Relaxed crystal structures

KPt3P (P4/nmm), relaxed in r2SCAN:
{"group": "P4/nmm", "origin": 2, "cell": {"a": 5.776, "c": 5.418}, "sites": [["K", "2a", 0.75, 0.25, 0], ["Pt", "2c", 0.25, 0.25, 0.1391], ["Pt", "4e", 0, 0, 0.5], ["P", "2c", 0.25, 0.25, 0.7305]]}

Nb4RhP (I422), relaxed in r2SCAN:
{"group": "I422", "cell": {"a": 6.223, "c": 5.093}, "sites": [["Nb", "8j", 0.1577, 0.6577, 0.25], ["Rh", "2a", 0, 0, 0], ["P", "2b", 0, 0, 0.5]]}

Nb4RhP (P4/mcc), relaxed in r2SCAN:
{"group": "P4/mcc", "cell": {"a": 6.172, "c": 5.167}, "sites": [["Nb", "8m", 0.1666, 0.6537, 0], ["Rh", "2a", 0, 0, 0.25], ["P", "2c", 0.5, 0.5, 0.25]]}

Nb4RuP (I422), relaxed in r2SCAN:
{"group": "I422", "cell": {"a": 6.189, "c": 5.136}, "sites": [["Nb", "8j", 0.1591, 0.6591, 0.25], ["Ru", "2a", 0, 0, 0], ["P", "2b", 0, 0, 0.5]]}

Nb5B2P (I4/mcm), relaxed in r2SCAN:
{"group": "I4/mcm", "cell": {"a": 6.204, "c": 11.532}, "sites": [["Nb", "4c", 0, 0, 0], ["Nb", "16l", 0.1685, 0.6685, 0.1401], ["P", "4a", 0, 0, 0.25], ["B", "8h", 0.3868, 0.8868, 0]]}

Mo5B2P (I4/mcm), relaxed in r2SCAN:
{"group": "I4/mcm", "cell": {"a": 5.97, "c": 11.1}, "sites": [["Mo", "4c", 0, 0, 0], ["Mo", "16l", 0.1664, 0.6664, 0.1399], ["P", "4a", 0, 0, 0.25], ["B", "8h", 0.382, 0.882, 0]]}

Nb5B2P (I4/mcm), relaxed in PBEsol:
{"group": "I4/mcm", "cell": {"a": 6.16, "c": 11.461}, "sites": [["Nb", "4c", 0, 0, 0], ["Nb", "16l", 0.1687, 0.6687, 0.1402], ["P", "4a", 0, 0, 0.25], ["B", "8h", 0.3867, 0.8867, 0]]}

Nb5B2P (I4/mcm), relaxed in r2SCAN:
{"group": "I4/mcm", "cell": {"a": 9.546, "c": 4.937}, "sites": [["Nb", "4b", 0, 0.5, 0.25], ["Nb", "16k", 0.0816, 0.2185, 0], ["P", "4a", 0, 0, 0.25], ["B", "8h", 0.1579, 0.6579, 0]]}

Nb5B2P (P4/mbm), relaxed in r2SCAN:
{"group": "P4/mbm", "cell": {"a": 6.216, "c": 5.943}, "sites": [["Nb", "2a", 0, 0, 0], ["Nb", "8k", 0.1779, 0.6779, 0.2629], ["P", "2b", 0, 0, 0.5], ["B", "4g", 0.3936, 0.8936, 0]]}
